Relaxed structures: Cmc21 Si2N2O(110) on R-3 MgTiO3(01-12)

1 cell of Si2N2O(110) on 1 of MgTiO3(01-12), with [001] along [2-1-10]; the film is strained by +4.4% and +4.0% in the plane and −2.8% along its normal. The learned potential PET-MAD placed the film on the substrate, for up to three pairs of terminations. DFT then relaxed up to 6 Å on each side of the interface, with the rest of the substrate held and the rest of the film rigid, and the same atoms of each slab alone.

The interface (10 Mg, 16 N, 38 O, 16 Si and 10 Ti atoms), relaxed in r2SCAN+rVV10:
90
Lattice="5.0446 0 0 0 5.4458 0 0 0 50.4" pbc="T T F"
O 4.338 3.89 7.646
O 3.439 1.094 7.771
Mg 2.654 2.95 8.077
Ti 4.856 0.079 8.171
O 1.063 1.642 8.642
O 1.584 4.521 8.794
Ti 2.415 0.558 9.525
Mg 0.066 3.153 9.536
O 4.203 5.251 9.894
O 3.238 2.476 10.016
O 1.809 0.663 11.279
O 0.849 3.347 11.417
Ti 2.535 2.595 11.713
Mg 5.041 5.286 11.733
O 4.061 1.432 12.538
O 3.511 3.998 12.452
Mg 2.522 0.131 13.263
Ti 0 2.844 13.269
O 1.681 2.078 13.558
O 0.697 4.775 13.673
O 4.348 2.989 14.998
O 3.364 0.241 15.113
Mg 2.522 2.188 15.408
Ti 0 4.92 15.402
O 0.984 0.886 16.132
O 1.538 3.769 16.23
Mg 0 2.467 16.954
Ti 2.522 5.181 16.96
O 4.203 4.414 17.249
O 3.219 1.666 17.364
O 1.826 5.325 18.689
O 0.842 2.578 18.804
Ti 2.522 1.811 19.093
Mg 0 4.525 19.099
O 3.51 3.212 19.815
O 4.059 0.657 19.926
Ti 5.035 2.059 20.65
Mg 2.544 4.803 20.668
O 1.674 1.312 20.942
O 0.706 4.017 21.043
O 4.336 2.233 22.37
O 3.373 4.805 22.503
Mg 2.475 1.535 22.804
Ti 0.058 4.126 22.756
O 0.951 0.16 23.538
O 1.455 3.043 23.633
Mg 4.966 1.71 24.343
Ti 2.501 4.684 24.391
O 3.214 0.849 24.627
O 4.258 3.705 24.806
N 1.629 4.335 26.143
Si 0.017 3.82 26.252
O 4.977 2.183 26.639
N 4.232 4.973 27.267
Si 2.504 4.747 27.551
Si 0.027 0.979 27.793
N 1.726 0.743 28.161
O 2.352 3.462 28.556
Si 2.54 1.947 29.129
N 4.246 1.556 29.206
Si 0.026 1.495 30.74
N 1.719 1.915 30.652
O 4.886 5.404 31.277
N 4.264 2.672 31.766
Si 2.549 2.41 32.093
Si 0.026 4.135 32.304
N 1.741 3.873 32.631
O 2.366 1.142 33.122
Si 2.546 5.044 33.659
N 4.245 4.622 33.756
N 1.723 4.939 35.18
Si 0.025 4.514 35.276
O 4.886 2.973 35.815
N 4.264 0.241 36.304
Si 2.549 5.425 36.631
Si 0.026 1.703 36.843
N 1.741 1.441 37.169
O 2.366 4.156 37.66
Si 2.549 2.617 38.193
N 4.24 2.198 38.288
N 1.719 2.543 39.716
Si 0.024 2.092 39.808
O 4.952 0.525 40.275
N 4.252 3.257 40.848
Si 2.535 3.042 41.162
Si 5.028 4.761 41.425
N 1.709 4.493 41.714
O 2.216 1.786 42.214
Si 2.726 0.263 42.316
N 4.214 5.315 42.768

The strained slab of Cmc21 Si2N2O(110) alone (16 N, 8 O and 16 Si atoms), relaxed in r2SCAN+rVV10:
40
Lattice="5.0446 0 0 0 5.4458 0 0 0 30.24" pbc="T T F"
N 1.702 4.228 6.826
Si 0.21 3.84 7.261
O 4.738 2.321 7.371
N 4.243 5.064 7.865
Si 2.515 4.792 8.162
Si 0.022 1.069 8.424
N 1.738 0.858 8.732
O 2.447 3.593 9.322
Si 2.556 2.021 9.777
N 4.252 1.564 9.87
N 1.727 1.917 11.299
Si 0.037 1.493 11.396
O 4.896 5.402 11.93
N 4.274 2.67 12.419
Si 2.559 2.408 12.746
Si 0.035 4.133 12.957
N 1.75 3.871 13.284
O 2.375 1.14 13.775
Si 2.556 5.041 14.312
N 4.254 4.62 14.409
N 1.732 4.936 15.833
Si 0.034 4.512 15.929
O 4.896 2.97 16.468
N 4.274 0.238 16.957
Si 2.559 5.422 17.284
Si 0.035 1.701 17.495
N 1.75 1.439 17.822
O 2.375 4.154 18.313
Si 2.558 2.614 18.846
N 4.249 2.195 18.941
N 1.728 2.541 20.369
Si 0.034 2.09 20.461
O 4.961 0.523 20.928
N 4.261 3.255 21.501
Si 2.545 3.04 21.814
Si 5.038 4.759 22.078
N 1.718 4.491 22.367
O 2.225 1.783 22.867
Si 2.736 0.261 22.969
N 4.223 5.312 23.421
